Relaxed structures from a DFT study of a free-standing 0.46 nm thick (112) film of Al3Ti (I4/mmm); D022 structure, 2 atomic layers

They can include metastable forms, forms that only their symmetry keeps from distorting, and reference structures, such as a clean host or a free molecule. Many lattices were held, and may come from another functional.

A film (6 Al and 2 Ti atoms), relaxed in PBEsol:
8
Lattice="5.0601 0 0 0 5.4055 0 0 0 17.3" pbc="T T F"
Al 3.35 0 7.352
Al 1.095 1.419 7.448
Al 1.095 3.986 7.448
Ti 3.696 2.703 7.874
Ti 4.98 0 9.426
Al 2.522 1.283 9.852
Al 0.267 2.703 9.948
Al 2.522 4.122 9.852

A film (6 Al and 2 Ti atoms), relaxed in r2SCAN:
8
Lattice="5.0601 0 0 0 5.4055 0 0 0 17.3" pbc="T T F"
Al 3.326 0 7.366
Al 1.1 1.421 7.446
Al 1.1 3.984 7.446
Ti 3.7 2.703 7.862
Ti 4.977 0 9.438
Al 2.517 1.282 9.854
Al 0.291 2.703 9.934
Al 2.517 4.124 9.854
